Relaxed structures: P-3m1 SnS2(0001) on P21/c Ag2SiS3(10-1)

6 cells of SnS2(0001) on 1 of Ag2SiS3(10-1), with [1-100] along [010]; the film is strained by +5.0% and +4.2% in the plane and −4.3% along its normal. The learned potential PET-MAD placed the film on the substrate, for up to three pairs of terminations. DFT then relaxed up to 6 Å on each side of the interface, with the rest of the substrate held and the rest of the film rigid, and the same atoms of each slab alone.

The interface (24 Ag, 84 S, 12 Si and 24 Sn atoms), relaxed in r2SCAN+rVV10:
144
Lattice="6.6115 0 0 0 11.5389 0 0 0 56" pbc="T T F"
S 4.198 0.822 6.576
S 4.877 8.892 6.621
Ag 2.662 9.858 6.697
S 0.827 11.297 7.26
Si 5.295 10.809 7.366
Ag 3.349 1.84 8.642
Ag 3.798 8.373 8.941
Si 0.85 11.022 9.403
S 5.342 10.746 9.598
Ag 0.905 3.632 9.717
S 4.996 3.421 9.784
S 5.479 6.8 9.961
S 1.849 9.319 10.155
S 1.556 1.223 10.382
S 2.246 5.504 10.599
Si 4.414 5.214 10.719
Ag 3.842 0.478 11.139
Ag 0.186 8.002 11.731
Ag 6.21 2.492 11.932
Ag 2.574 9.777 12.572
Si 2.28 5.275 12.788
S 4.436 4.983 12.91
S 4.982 9.268 13.125
S 4.6 1.23 13.345
S 1.294 3.565 13.476
S 1.676 7.066 13.696
S 1.13 11.351 13.911
Si 5.585 11.059 14.033
Ag 5.88 6.557 14.249
Ag 3.083 2.45 15.009
Ag 3.529 8.254 15.103
Ag 0.731 4.146 15.863
Si 1.026 11.183 16.079
S 5.482 10.891 16.201
S 4.935 3.637 16.416
S 5.317 7.139 16.636
S 2.011 9.474 16.767
S 1.629 1.436 16.987
S 2.176 5.721 17.202
Si 4.332 5.429 17.324
Ag 4.037 0.927 17.54
Ag 0.223 8.358 18.3
Ag 6.388 2.624 18.394
Ag 2.574 10.055 19.154
Si 2.28 5.553 19.37
S 4.436 5.261 19.492
S 4.982 9.546 19.707
S 4.6 1.508 19.927
S 1.294 3.843 20.058
S 1.676 7.345 20.278
S 1.13 0.091 20.493
Si 5.585 11.338 20.615
Ag 5.88 6.836 20.831
Ag 2.933 2.631 21.496
Ag 3.482 8.603 21.688
Ag 0.589 4.564 22.298
Si 1.114 11.396 22.689
S 5.548 11.114 22.805
S 4.886 3.861 23.024
S 5.184 7.326 23.231
S 2.139 9.788 23.452
S 1.714 1.658 23.623
Ag 4.234 1.457 23.709
S 2.078 5.904 23.77
Si 4.203 5.624 23.997
Ag 0.408 8.26 24.558
Ag 0.038 3.224 24.758
Si 2.029 5.843 25.989
S 4.186 5.395 26.138
S 1.637 7.775 26.698
S 0.877 4.317 26.777
Ag 5.96 6.839 27.172
S 5.506 7.648 29.544
S 5.531 11.526 29.537
S 2.226 1.907 29.555
S 5.508 3.821 29.564
S 2.242 5.748 29.585
S 2.221 9.625 29.558
Sn 0.022 1.902 30.953
Sn 3.333 3.821 30.983
Sn 0.017 5.726 30.981
Sn 3.299 7.668 30.976
Sn 0.034 9.635 30.953
Sn 3.321 11.53 30.955
S 4.444 9.59 32.343
S 4.435 1.887 32.373
S 1.117 3.817 32.376
S 4.445 5.753 32.386
S 1.097 7.685 32.358
S 1.113 11.531 32.375
S 2.226 1.904 35.262
S 5.532 3.828 35.262
S 2.226 5.751 35.262
S 5.532 7.674 35.262
S 2.226 9.597 35.262
S 5.532 11.52 35.262
Sn 0.022 1.904 36.665
Sn 3.328 3.828 36.665
Sn 0.022 5.751 36.665
Sn 3.328 7.674 36.665
Sn 0.022 9.597 36.665
Sn 3.328 11.52 36.665
S 4.43 1.904 38.069
S 1.124 3.828 38.069
S 4.43 5.751 38.069
S 1.124 7.674 38.069
S 4.43 9.597 38.069
S 1.124 11.52 38.069
S 2.226 1.904 40.937
S 5.532 3.828 40.937
S 2.226 5.751 40.937
S 5.532 7.674 40.937
S 2.226 9.597 40.937
S 5.532 11.52 40.937
Sn 0.022 1.904 42.341
Sn 3.328 3.828 42.341
Sn 0.022 5.751 42.341
Sn 3.328 7.674 42.341
Sn 0.022 9.597 42.341
Sn 3.328 11.52 42.341
S 4.43 1.904 43.744
S 1.124 3.828 43.744
S 4.43 5.751 43.744
S 1.124 7.674 43.744
S 4.43 9.597 43.744
S 1.124 11.52 43.744
S 2.224 1.907 46.625
S 5.53 3.83 46.625
S 2.224 5.753 46.625
S 5.53 7.676 46.625
S 2.224 9.6 46.625
S 5.53 11.523 46.625
Sn 0.022 1.907 48.031
Sn 3.328 3.83 48.031
Sn 0.022 5.754 48.031
Sn 3.328 7.677 48.031
Sn 0.022 9.6 48.031
Sn 3.328 11.523 48.031
S 4.43 1.908 49.434
S 1.124 3.831 49.434
S 4.43 5.754 49.434
S 1.124 7.678 49.434
S 4.43 9.601 49.434
S 1.124 11.524 49.434

The strained slab of P-3m1 SnS2(0001) alone (48 S and 24 Sn atoms), relaxed in r2SCAN+rVV10:
72
Lattice="6.6115 0 0 0 11.5389 0 0 0 33.6" pbc="T T F"
S 2.226 1.917 6.871
S 5.531 3.84 6.87
S 2.226 5.763 6.871
S 5.531 7.686 6.871
S 2.225 9.609 6.871
S 5.531 11.533 6.867
Sn 0.026 1.917 8.272
Sn 3.332 3.839 8.272
Sn 0.025 5.762 8.272
Sn 3.33 7.686 8.273
Sn 0.024 9.608 8.272
Sn 3.331 11.532 8.271
S 4.435 1.916 9.677
S 1.129 3.841 9.677
S 4.434 5.762 9.678
S 1.127 7.684 9.678
S 4.434 9.609 9.679
S 1.129 11.531 9.677
S 2.229 1.913 12.561
S 5.535 3.836 12.561
S 2.229 5.759 12.561
S 5.535 7.682 12.561
S 2.229 9.605 12.561
S 5.535 11.528 12.561
Sn 0.025 1.912 13.964
Sn 3.33 3.836 13.964
Sn 0.025 5.759 13.964
Sn 3.33 7.682 13.964
Sn 0.025 9.605 13.964
Sn 3.33 11.528 13.964
S 4.433 1.913 15.368
S 1.127 3.836 15.368
S 4.433 5.759 15.368
S 1.127 7.682 15.368
S 4.433 9.605 15.368
S 1.127 11.528 15.368
S 2.229 1.913 18.236
S 5.535 3.836 18.236
S 2.229 5.759 18.236
S 5.535 7.682 18.236
S 2.229 9.605 18.236
S 5.535 11.528 18.236
Sn 0.025 1.912 19.639
Sn 3.33 3.836 19.639
Sn 0.025 5.759 19.639
Sn 3.33 7.682 19.639
Sn 0.025 9.605 19.639
Sn 3.33 11.528 19.639
S 4.433 1.913 21.043
S 1.127 3.836 21.043
S 4.433 5.759 21.043
S 1.127 7.682 21.043
S 4.433 9.605 21.043
S 1.127 11.528 21.043
S 2.227 1.915 23.924
S 5.532 3.838 23.924
S 2.227 5.761 23.924
S 5.532 7.684 23.924
S 2.227 9.608 23.924
S 5.532 11.531 23.924
Sn 0.025 1.915 25.329
Sn 3.33 3.838 25.329
Sn 0.025 5.762 25.329
Sn 3.33 7.685 25.329
Sn 0.025 9.608 25.329
Sn 3.33 11.531 25.329
S 4.433 1.916 26.733
S 1.127 3.839 26.733
S 4.433 5.762 26.733
S 1.127 7.686 26.733
S 4.433 9.609 26.733
S 1.127 11.532 26.733
